Relaxed structures from a DFT study of O on P's site next to a vacancy of Ga in GaP (F-43m)

They can include metastable forms and reference structures, such as a clean host or a free molecule. Learned potentials proposed many of the starting structures, and made any amorphous part.

A periodic cell (Ga127OP127, net moment 2 μB), relaxed in r2SCAN:
255
Lattice="-10.9039 10.9039 10.9039 10.9039 -10.9039 10.9039 10.9039 10.9039 -10.9039" pbc="T T T"
Ga 8.231 10.838 -8.164
P 12.159 6.853 -6.853
P 9.58 9.432 -6.855
P 6.803 6.804 -6.804
P 6.842 12.243 -6.824
Ga 10.892 5.466 -5.466
Ga 16.344 5.456 -5.456
Ga 8.192 8.167 -5.467
Ga 13.564 8.165 -5.505
Ga 10.89 10.838 -5.506
Ga 5.461 10.903 -5.454
Ga 8.181 13.619 -5.456
Ga 5.448 16.356 -5.444
P 6.815 4.09 -4.09
P 12.262 4.094 -4.094
P 17.715 4.091 -4.09
P 9.53 6.805 -4.077
P 14.968 6.824 -4.116
P 6.819 9.537 -4.094
P 12.261 9.536 -4.095
P 9.55 12.242 -4.117
P 4.093 12.272 -4.087
P 6.816 14.989 -4.09
Ga 5.457 2.732 -2.731
Ga 10.903 2.728 -2.728
Ga 16.367 2.721 -2.72
Ga 8.175 5.449 -2.719
Ga 13.629 5.455 -2.735
Ga 5.454 8.178 -2.728
Ga 10.899 8.174 -2.731
Ga 2.726 10.907 -2.726
Ga 8.18 10.903 -2.735
Ga 5.446 13.642 -2.72
Ga 2.715 16.414 -2.666
P 1.399 1.363 -1.363
P 6.833 1.375 -1.374
P 12.269 1.364 -1.363
P 17.734 1.351 -1.351
P 4.1 4.108 -1.374
P 9.544 4.09 -1.359
P 14.997 4.087 -1.367
P 6.815 6.819 -1.359
P 12.269 6.815 -1.364
P 4.089 9.543 -1.364
P 9.54 9.543 -1.364
P 1.362 12.27 -1.362
P 6.812 12.272 -1.367
P 4.077 15.008 -1.351
P 1.354 17.809 -1.273
Ga 5.475 0.02 -0.019
Ga 10.905 -0.001 0.001
Ga 16.362 -0.008 0.008
Ga 2.745 2.749 -0.019
Ga 8.186 2.73 0.003
Ga 13.632 2.726 -0.001
Ga 0.002 5.451 0.003
Ga 5.455 5.46 0.003
Ga 10.907 5.453 0.001
Ga 2.725 8.18 0.001
Ga 8.179 8.182 0.001
Ga 5.452 10.907 -0.001
Ga 2.718 13.636 0.008
Ga 0.231 -0.09 0.09
Ga -0.014 16.41 0.066
O 1.671 -1.055 1.055
P 4.089 1.363 1.327
P 6.81 -1.36 1.36
P 12.269 -1.364 1.364
P 17.724 -1.368 1.368
P -1.273 1.273 1.372
P 9.543 1.362 1.367
P 14.996 1.362 1.364
P 1.365 4.085 1.36
P 6.81 4.084 1.363
P 12.269 4.088 1.365
P 4.088 6.818 1.367
P 9.539 6.813 1.364
P 1.362 9.544 1.364
P 6.814 9.544 1.365
P 4.087 12.27 1.364
P 1.357 14.999 1.368
P -1.323 17.76 1.473
Ga 2.635 -0.09 2.495
Ga 5.441 -2.724 2.724
Ga 10.903 -2.727 2.727
Ga 16.36 -2.73 2.731
Ga 8.176 -0.002 2.724
Ga 13.63 0.005 2.732
Ga 0.001 2.715 2.724
Ga 5.442 2.717 2.722
Ga 10.905 2.728 2.731
Ga 16.373 2.711 2.726
Ga -2.724 5.445 2.726
Ga 8.175 5.45 2.729
Ga 13.636 5.447 2.727
Ga 2.723 5.451 2.724
Ga -0.001 8.178 2.727
Ga 5.453 8.18 2.731
Ga 10.903 8.177 2.726
Ga 2.731 10.905 2.732
Ga 8.173 10.911 2.727
Ga -0.005 13.635 2.731
Ga 5.436 13.647 2.726
Ga -2.711 16.371 2.737
Ga 2.661 16.409 2.739
P 3.999 -1.372 3.999
P 1.354 1.273 3.999
P 6.807 -4.085 4.085
P 12.266 -4.09 4.091
P 9.54 -1.361 4.092
P 14.994 -1.361 4.089
P 6.804 1.357 4.083
P 12.27 1.375 4.102
P -1.36 4.081 4.085
P 4.082 4.078 4.083
P 9.539 4.088 4.094
P 15.003 4.083 4.091
P -4.09 6.81 4.091
P 1.364 6.815 4.092
P 6.814 6.814 4.094
P 12.268 6.812 4.09
P -1.365 9.54 4.091
P 4.101 9.544 4.102
P 9.538 9.543 4.09
P 1.365 12.268 4.089
P 6.808 12.277 4.091
P -1.374 14.982 4.099
P 4.064 15.02 4.08
Ga 8.17 -2.726 5.45
Ga 5.392 -0.01 5.394
Ga 2.715 2.667 5.394
Ga 0 5.445 5.45
Ga 2.725 13.639 5.45
Ga 10.9 -5.454 5.454
Ga 16.348 -5.454 5.455
Ga 13.629 -2.722 5.451
Ga 10.903 0.007 5.457
Ga 8.17 2.723 5.452
Ga 13.631 2.745 5.473
Ga 5.448 5.445 5.452
Ga 10.904 5.454 5.459
Ga -2.729 8.175 5.454
Ga 2.733 8.177 5.457
Ga 8.18 8.178 5.459
Ga 0.004 10.903 5.451
Ga 5.471 10.905 5.473
Ga -2.729 13.623 5.455
Ga 8.177 13.627 5.46
P 12.266 -6.82 6.82
P 9.535 -4.09 6.816
P 14.989 -4.085 6.814
P 6.78 -1.358 6.781
P 12.265 -1.36 6.816
P 4.077 1.352 6.8
P 9.539 1.374 6.822
P 1.367 4.055 6.78
P 6.816 4.091 6.819
P 12.271 4.124 6.85
P -6.822 6.821 6.826
P -1.365 6.81 6.816
P 4.099 6.813 6.822
P 9.544 6.819 6.823
P -4.094 9.541 6.82
P 1.365 9.539 6.816
P 6.849 9.546 6.85
P -1.36 12.263 6.814
P 4.093 12.271 6.817
Ga 10.907 -8.187 8.188
Ga 8.177 -5.459 8.181
Ga 13.626 -5.444 8.174
Ga 5.436 -2.726 8.161
Ga 10.899 -2.724 8.177
Ga 2.718 -0.008 8.172
Ga 8.157 0.001 8.159
Ga -0.001 2.711 8.16
Ga 5.446 2.721 8.166
Ga 10.903 2.744 8.194
Ga 2.727 5.432 8.159
Ga -2.734 5.452 8.181
Ga 8.181 5.456 8.19
Ga -5.462 8.182 8.188
Ga 0.001 8.174 8.177
Ga 5.469 8.178 8.193
Ga 10.905 8.18 8.189
Ga -2.718 10.901 8.174
Ga 2.728 10.905 8.178
Ga 8.235 10.894 8.238
P 9.547 -6.826 9.548
P 6.808 -4.091 9.531
P 12.263 -4.086 9.542
P 4.087 -1.364 9.538
P 9.528 -1.36 9.529
P 1.362 1.362 9.538
P 6.812 1.367 9.537
P -1.365 4.083 9.531
P 4.093 4.087 9.537
P -4.1 6.821 9.548
P 1.366 6.802 9.529
P -1.361 9.537 9.542
P 4.092 9.54 9.542
P -6.815 9.577 9.541
P 9.55 4.117 9.566
P 6.842 6.824 9.566
P 9.631 9.532 9.631
Ga 8.235 -8.237 10.915
Ga 5.471 -5.472 10.903
Ga 2.731 -2.732 10.903
Ga 8.173 -2.726 10.897
Ga -0.006 0.005 10.903
Ga 5.452 0.001 10.901
Ga 10.898 0.001 10.899
Ga -2.747 2.745 10.903
Ga 2.726 2.726 10.901
Ga 8.18 2.735 10.905
Ga -0.001 5.447 10.897
Ga -5.512 5.51 10.914
Ga 5.461 5.455 10.905
Ga -2.728 8.18 10.907
Ga 2.726 8.172 10.899
Ga 8.231 8.164 10.97
Ga -8.269 8.41 10.994
P 6.849 -6.849 12.262
P 4.101 -4.102 12.264
P 9.538 -4.089 12.265
P 1.362 -1.364 12.264
P 6.814 -1.365 12.264
P -1.376 1.375 12.264
P 4.089 1.364 12.265
P 9.54 1.364 12.265
P -4.124 4.124 12.262
P 1.361 4.088 12.264
P 6.819 4.094 12.271
P -1.364 6.812 12.265
P 4.09 6.815 12.265
P -6.905 6.905 12.276
Ga 5.453 -2.73 13.628
Ga 2.725 0 13.628
Ga 8.179 -0.001 13.626
Ga -0.005 2.727 13.628
Ga 5.454 2.728 13.63
Ga -2.733 5.454 13.63
Ga 2.725 5.453 13.626
P 4.088 -1.367 14.99
P 1.359 1.362 14.99
P 6.815 1.359 14.989
P -1.368 4.088 14.995
P 4.085 4.09 14.989
Ga 5.455 -0.003 16.348
Ga 2.722 2.73 16.348
Ga 2.723 -2.724 16.357
Ga 0.002 -0.003 16.357
P 1.365 -1.36 17.723
P -1.357 1.357 17.73
P 4.1 1.375 17.7
Ga 2.745 0.02 19.059

A periodic cell (Ga127OP127, charge -1, net moment 1 μB), relaxed in r2SCAN:
255
Lattice="-10.9039 10.9039 10.9039 10.9039 -10.9039 10.9039 10.9039 10.9039 -10.9039" pbc="T T T"
P 9.565 12.177 -9.468
Ga 8.29 10.817 -7.955
P 6.912 6.905 -6.82
P 6.824 12.265 -6.782
O 9.232 9.853 -6.502
Ga 13.528 8.101 -5.557
Ga 5.518 5.51 -5.461
Ga 8.29 8.401 -5.539
Ga 10.685 10.808 -5.548
Ga 16.336 5.451 -5.448
Ga 5.439 10.923 -5.433
P 9.565 6.887 -4.178
P 12.18 9.518 -4.186
P 6.831 4.104 -4.1
P 12.261 4.089 -4.084
P 17.714 4.087 -4.084
P 4.103 6.824 -4.096
P 14.956 6.825 -4.116
P 6.824 9.573 -4.09
P 9.51 12.265 -4.091
Ga 8.197 5.512 -2.787
Ga 5.46 2.74 -2.733
Ga 10.91 2.73 -2.726
Ga 16.364 2.719 -2.711
Ga 13.632 5.449 -2.736
Ga 2.736 5.455 -2.732
Ga 5.468 8.184 -2.736
Ga 10.9 8.179 -2.741
Ga 8.162 10.926 -2.703
Ga 5.443 13.641 -2.715
Ga 2.723 16.363 -2.724
P 6.81 1.368 -1.364
P 12.27 1.361 -1.355
P 4.091 4.092 -1.364
P 9.537 4.12 -1.394
P 14.995 4.087 -1.36
P 1.364 6.812 -1.365
P 6.825 6.821 -1.373
P 12.264 6.817 -1.371
P 4.096 9.541 -1.368
P 9.539 9.545 -1.365
P 1.36 12.265 -1.361
P 4.082 14.998 -1.357
P 1.379 17.725 -1.366
P 17.735 1.352 -1.347
P 6.803 12.28 -1.344
Ga 5.432 0.003 0
Ga 10.903 0 0.003
Ga 2.728 2.716 -0.003
Ga 8.175 2.745 -0.02
Ga 13.64 2.72 0.004
Ga 0.001 5.443 0.002
Ga 16.362 5.443 0.002
Ga 5.458 5.454 -0.009
Ga 10.905 5.454 -0.008
Ga 2.729 8.176 -0.003
Ga 8.181 8.182 -0.001
Ga 13.625 8.178 -0.009
Ga 5.447 10.904 0.01
Ga 10.9 10.905 -0.001
Ga 2.723 13.631 0.008
Ga 0.032 16.366 0.011
Ga 5.428 16.373 0.017
Ga 16.422 -0.009 0.059
Ga 19.101 2.664 0.06
Ga 2.663 19.137 0.057
P 6.801 -1.362 1.365
P 12.268 -1.365 1.365
P 4.053 1.337 1.374
P 9.534 1.372 1.353
P 15.007 1.355 1.373
P 1.36 4.08 1.365
P 6.803 4.083 1.363
P 12.268 4.086 1.36
P 4.089 6.81 1.362
P 9.539 6.812 1.364
P 1.364 9.541 1.36
P 6.815 9.538 1.367
P -1.364 12.267 1.363
P 4.087 12.265 1.369
P 1.379 14.989 1.369
P -1.287 17.728 1.375
P 4.058 17.721 1.365
P 1.203 20.298 1.444
P 17.816 -1.369 1.453
Ga 2.626 -0.104 2.649
Ga 10.901 -2.726 2.726
Ga 16.377 -2.725 2.728
Ga 8.166 0.002 2.719
Ga 13.634 -0.004 2.73
Ga -0.003 2.71 2.727
Ga 5.426 2.705 2.717
Ga 10.9 2.725 2.722
Ga 16.372 2.716 2.732
Ga 2.722 5.443 2.726
Ga 8.17 5.446 2.724
Ga 13.632 5.449 2.724
Ga -2.723 5.451 2.73
Ga 0 8.178 2.726
Ga 5.449 8.174 2.728
Ga 10.904 8.177 2.727
Ga 2.722 10.906 2.732
Ga 8.177 10.905 2.731
Ga 0.002 13.64 2.724
Ga 5.441 13.639 2.736
Ga -2.653 16.394 2.731
Ga 2.663 16.412 2.781
P 1.202 17.798 3.941
P 6.801 -4.088 4.09
P 12.268 -4.087 4.088
P 4.04 -1.38 4.072
P 9.533 -1.364 4.088
P 15.003 -1.36 4.092
P 1.277 1.266 4.067
P 6.798 1.355 4.088
P 12.265 1.361 4.087
P -1.365 4.086 4.093
P 4.053 4.052 4.093
P 9.535 4.084 4.088
P 14.999 4.084 4.09
P -4.089 6.819 4.087
P 1.365 6.815 4.092
P 6.802 6.801 4.092
P 12.268 6.812 4.089
P -1.362 9.544 4.089
P 4.089 9.54 4.092
P 9.542 9.541 4.092
P -4.085 12.269 4.089
P 1.364 12.27 4.094
P 6.812 12.269 4.09
P -1.343 14.998 4.105
P 4.075 15.002 4.085
Ga 13.634 -2.722 5.448
Ga 5.415 -0.027 5.425
Ga 10.899 -0.003 5.45
Ga 2.661 2.657 5.432
Ga 8.166 2.719 5.449
Ga -2.711 13.636 5.444
Ga 0.082 16.4 5.397
Ga 10.903 -5.449 5.453
Ga 8.166 -2.733 5.454
Ga -2.742 2.749 5.474
Ga 13.623 2.73 5.451
Ga 5.43 5.428 5.451
Ga -0.004 5.451 5.453
Ga 10.898 5.45 5.452
Ga -2.727 8.182 5.454
Ga 2.729 8.178 5.46
Ga 8.173 8.171 5.453
Ga -5.451 10.908 5.452
Ga 0.007 10.907 5.459
Ga 5.454 10.904 5.457
Ga 2.729 13.64 5.459
P 12.27 -6.807 6.813
P 9.534 -4.099 6.824
P 6.798 -1.365 6.807
P 12.265 -1.366 6.814
P 4.068 1.347 6.8
P 9.535 1.362 6.814
P 14.979 1.374 6.826
P -4.101 4.108 6.829
P 1.357 4.076 6.808
P 6.809 4.085 6.819
P 12.264 4.091 6.814
P -1.363 6.818 6.819
P 4.095 6.813 6.825
P 9.54 6.815 6.815
P -4.091 9.542 6.817
P 1.375 9.544 6.83
P 6.819 9.541 6.818
P -6.81 12.275 6.814
P -1.362 12.267 6.82
P 4.094 12.266 6.824
Ga 2.661 -0.02 8.11
Ga 10.91 -8.178 8.182
Ga 8.175 -5.472 8.198
Ga 5.425 -2.736 8.156
Ga 10.9 -2.731 8.177
Ga 8.166 -0.004 8.171
Ga 13.623 -0.001 8.182
Ga -0.006 2.717 8.169
Ga 5.436 2.715 8.168
Ga 10.902 2.726 8.179
Ga 2.726 5.443 8.175
Ga -2.732 5.464 8.19
Ga 8.181 5.453 8.186
Ga -5.463 8.187 8.188
Ga 0.002 8.181 8.183
Ga 5.469 8.177 8.194
Ga 10.906 8.175 8.189
Ga -8.175 10.911 8.188
Ga -2.729 10.907 8.18
Ga 2.749 10.903 8.202
Ga 8.194 10.895 8.186
P 12.261 -9.536 9.541
P 6.803 -4.09 9.535
P 4.052 -1.36 9.504
P 9.534 -1.365 9.537
P 1.357 1.356 9.529
P 6.809 1.366 9.537
P -1.366 4.086 9.538
P 4.096 4.091 9.543
P 9.548 4.094 9.547
P -4.099 6.82 9.549
P 1.368 6.813 9.542
P -1.365 9.541 9.545
P 9.562 9.556 9.547
P 9.537 -6.846 9.572
P 6.843 6.827 9.567
P -6.829 9.536 9.55
P 4.127 9.544 9.578
Ga 8.17 -2.729 10.898
Ga 5.43 -0.001 10.881
Ga 10.898 -0.001 10.903
Ga -2.732 2.737 10.917
Ga 2.726 2.722 10.895
Ga 8.18 2.733 10.906
Ga 0 5.452 10.904
Ga 5.47 5.456 10.909
Ga -2.736 8.184 10.91
Ga 2.736 8.177 10.908
Ga 8.252 8.182 10.944
Ga -10.82 10.849 10.949
P 6.825 -6.825 12.274
P 4.089 -4.09 12.262
P 9.539 -4.089 12.264
P 1.365 -1.36 12.267
P 6.802 -1.36 12.254
P -1.363 1.366 12.27
P 4.094 1.372 12.265
P -4.099 4.097 12.272
P 1.368 4.089 12.266
P 6.843 4.113 12.279
P -1.368 6.814 12.267
P 4.102 6.819 12.271
Ga 5.449 -2.724 13.626
Ga 2.729 0.007 13.63
Ga 8.173 0.001 13.623
Ga 0.002 2.73 13.633
Ga 5.469 2.741 13.629
Ga -2.736 5.457 13.636
Ga 2.736 5.456 13.63
Ga -5.483 8.174 13.626
P 4.089 -1.36 14.992
P 1.375 1.377 14.996
P -1.365 4.092 14.994
P 4.127 4.126 14.996
Ga 5.447 -5.442 16.357
Ga 2.722 -2.721 16.359
Ga 0.007 0.006 16.36
Ga -2.729 2.727 16.359
Ga 2.749 2.749 16.355
P 4.087 -4.084 17.718
P 1.364 -1.358 17.723
P -1.362 1.367 17.719

A periodic cell (Ga127OP127, charge -2), relaxed in r2SCAN:
255
Lattice="-10.9039 10.9039 10.9039 10.9039 -10.9039 10.9039 10.9039 10.9039 -10.9039" pbc="T T T"
P 9.567 12.167 -9.467
Ga 8.287 10.795 -7.969
P 6.914 6.888 -6.842
P 6.825 12.256 -6.789
O 9.229 9.852 -6.504
Ga 8.287 8.387 -5.561
Ga 10.694 10.795 -5.561
Ga 5.523 5.516 -5.474
Ga 13.564 8.086 -5.539
Ga 16.341 5.447 -5.446
Ga 5.437 10.921 -5.434
Ga 8.16 13.644 -5.435
P 9.567 6.888 -4.188
P 12.193 9.514 -4.188
P 6.832 4.107 -4.107
P 12.258 4.099 -4.096
P 17.719 4.083 -4.081
P 4.103 6.822 -4.1
P 14.983 6.823 -4.096
P 6.825 9.567 -4.1
P 9.514 12.256 -4.1
P 4.082 17.723 -4.081
Ga 8.2 5.516 -2.798
Ga 10.902 8.179 -2.751
Ga 5.464 2.743 -2.739
Ga 10.915 2.736 -2.736
Ga 16.368 2.713 -2.708
Ga 13.635 5.447 -2.74
Ga 2.738 5.455 -2.734
Ga 5.467 8.185 -2.741
Ga 2.715 10.91 -2.717
Ga 8.16 10.921 -2.711
Ga 5.437 13.644 -2.711
Ga 2.705 16.376 -2.701
P 1.355 1.356 -1.353
P 6.815 1.371 -1.369
P 12.269 1.363 -1.359
P 4.092 4.092 -1.367
P 9.539 4.123 -1.4
P 14.996 4.085 -1.36
P 1.365 6.81 -1.364
P 6.826 6.822 -1.378
P 12.265 6.816 -1.376
P 4.095 9.543 -1.369
P 9.538 9.543 -1.37
P 1.359 12.274 -1.357
P 4.079 15.003 -1.353
P 17.736 1.345 -1.345
P 6.803 12.278 -1.348
P 1.358 17.723 -1.336
Ga 5.437 0.005 -0.005
Ga 10.905 0.002 0
Ga 2.731 2.711 -0.005
Ga 8.179 2.749 -0.025
Ga 13.642 2.718 0.004
Ga 0.002 5.44 0.004
Ga 16.364 5.44 0.004
Ga 5.46 5.455 -0.012
Ga 10.906 5.456 -0.012
Ga 2.728 8.178 -0.003
Ga 8.18 8.183 -0.004
Ga 13.626 8.175 -0.012
Ga 5.442 10.91 0.011
Ga 10.898 10.901 -0.004
Ga 2.705 13.654 0.021
Ga 5.427 16.376 0.021
Ga 16.427 -0.022 0.064
Ga 19.103 2.654 0.064
Ga -0.064 16.427 0.072
Ga 2.654 19.145 0.072
P 6.805 -1.361 1.363
P 12.268 -1.364 1.364
P 17.818 -1.39 1.437
P 4.079 1.356 1.371
P 9.536 1.374 1.351
P 15.007 1.352 1.371
P 1.361 4.076 1.365
P 6.814 4.092 1.36
P 12.269 4.087 1.359
P 17.729 4.074 1.371
P -1.362 6.813 1.364
P 4.09 6.81 1.361
P 9.542 6.815 1.361
P 1.365 9.544 1.361
P 6.813 9.54 1.366
P 4.082 12.274 1.367
P 1.358 15.02 1.368
P 4.062 17.723 1.368
P -1.229 17.845 1.49
P 1.236 20.311 1.49
Ga 2.66 -0.088 2.634
Ga 16.381 -2.725 2.727
Ga 8.169 0.003 2.717
Ga 13.633 -0.003 2.732
Ga -0.002 2.701 2.727
Ga 5.441 2.716 2.715
Ga 10.9 2.728 2.723
Ga 16.371 2.711 2.734
Ga -2.724 5.448 2.732
Ga 2.722 5.44 2.724
Ga 13.632 5.449 2.726
Ga 8.175 5.452 2.725
Ga 0.001 8.18 2.725
Ga 5.449 8.175 2.729
Ga 10.905 8.176 2.728
Ga 2.723 10.912 2.732
Ga 8.178 10.903 2.732
Ga 5.441 13.641 2.739
Ga 0.001 13.659 2.724
Ga 2.654 16.427 2.79
P 1.236 17.845 3.955
P 6.805 -4.09 4.091
P 12.268 -4.089 4.088
P 4.056 -1.373 4.079
P 9.535 -1.365 4.087
P 15 -1.361 4.091
P 1.289 1.264 4.062
P 6.806 1.359 4.087
P 12.264 1.364 4.088
P -1.365 4.082 4.091
P 4.055 4.052 4.09
P 9.538 4.089 4.09
P 14.999 4.082 4.091
P -4.09 6.817 4.088
P 1.362 6.813 4.088
P 6.803 6.803 4.093
P 12.269 6.812 4.092
P -1.361 9.546 4.087
P 4.089 9.542 4.092
P 9.543 9.539 4.095
P -4.085 12.275 4.087
P 1.363 12.276 4.091
P 6.814 12.267 4.091
P -1.354 15.025 4.079
P 4.076 15.005 4.082
Ga 13.633 -2.721 5.449
Ga 5.425 -0.027 5.425
Ga 2.662 2.654 5.43
Ga 8.168 2.72 5.45
Ga -0.006 5.448 5.449
Ga -5.447 10.913 5.45
Ga -2.7 13.656 5.425
Ga 0.092 16.421 5.365
Ga 10.905 -5.452 5.454
Ga 8.169 -2.735 5.455
Ga 10.897 -0.001 5.451
Ga 13.619 2.735 5.458
Ga 5.429 5.427 5.451
Ga 10.897 5.455 5.46
Ga -2.726 8.184 5.451
Ga 2.725 8.177 5.454
Ga 8.175 8.169 5.461
Ga 0.009 10.913 5.455
Ga 5.457 10.902 5.461
Ga 2.731 13.644 5.457
Ga 8.18 13.624 5.461
P 12.269 -6.812 6.816
P 9.536 -4.101 6.826
P 6.806 -1.365 6.811
P 12.264 -1.364 6.816
P 4.07 1.345 6.797
P 9.538 1.363 6.816
P 14.978 1.375 6.827
P -4.101 4.104 6.827
P 1.355 4.074 6.804
P 6.807 4.083 6.815
P 12.262 4.095 6.823
P -1.363 6.817 6.816
P 4.085 6.812 6.816
P 9.539 6.814 6.824
P -4.09 9.543 6.816
P 1.374 9.545 6.826
P 6.819 9.539 6.823
P -6.809 12.275 6.815
P -1.361 12.275 6.811
P 4.095 12.266 6.823
P 9.543 12.263 6.823
Ga 2.662 -0.022 8.106
Ga 10.915 -8.188 8.189
Ga 8.179 -5.477 8.201
Ga 5.441 -2.738 8.168
Ga 10.9 -2.729 8.18
Ga 8.168 -0.002 8.172
Ga -0.008 2.711 8.163
Ga 5.434 2.713 8.165
Ga 10.891 2.737 8.189
Ga 2.722 5.44 8.17
Ga 8.172 5.447 8.192
Ga -2.732 5.462 8.187
Ga -5.463 8.19 8.189
Ga 0.003 8.181 8.18
Ga 5.461 8.166 8.189
Ga 10.905 8.176 8.208
Ga -8.173 10.909 8.192
Ga -2.724 10.913 8.172
Ga 2.75 10.902 8.201
Ga 8.204 10.877 8.204
P 6.814 -4.092 9.545
P 4.055 -1.362 9.504
P 9.538 -1.362 9.541
P 1.355 1.352 9.526
P 6.807 1.363 9.535
P -1.365 4.082 9.535
P 4.086 4.085 9.537
P -4.097 6.819 9.547
P 1.367 6.813 9.54
P -1.364 9.544 9.541
P 9.539 -6.852 9.575
P 9.547 4.101 9.554
P 6.821 6.823 9.551
P -6.828 9.534 9.554
P 4.125 9.542 9.575
P 9.55 9.531 9.574
Ga 8.175 -2.727 10.904
Ga 5.429 -0.002 10.879
Ga 10.897 0.008 10.907
Ga -2.732 2.735 10.915
Ga 2.722 2.718 10.892
Ga 8.172 2.74 10.899
Ga 0 5.449 10.901
Ga 5.466 5.447 10.899
Ga -2.735 8.184 10.907
Ga 2.738 8.175 10.908
Ga 8.265 8.086 10.969
Ga -10.812 10.816 10.969
P 4.09 -4.091 12.263
P 1.362 -1.364 12.265
P 6.803 -1.359 12.255
P -1.363 1.364 12.269
P 4.085 1.363 12.264
P 9.539 1.372 12.267
P -4.097 4.095 12.271
P 1.367 4.087 12.265
P 6.821 4.099 12.275
P -1.366 6.812 12.265
P 4.102 6.816 12.269
Ga 8.265 5.517 13.538
Ga 5.449 -2.723 13.627
Ga 2.725 0.002 13.629
Ga 8.175 0.009 13.621
Ga 0.003 2.728 13.633
Ga 5.461 2.736 13.618
Ga -2.735 5.455 13.636
Ga 2.738 5.456 13.628
Ga -5.482 8.176 13.628
Ga -0.002 8.176 13.629
P 4.089 -1.36 14.994
P 1.374 1.374 14.997
P -1.364 4.089 14.996
P 4.125 4.123 14.994
Ga 5.442 -5.442 16.362
Ga 2.723 -2.72 16.364
Ga 0.009 0.003 16.365
Ga 2.75 2.749 16.354
P 1.363 -1.361 17.728
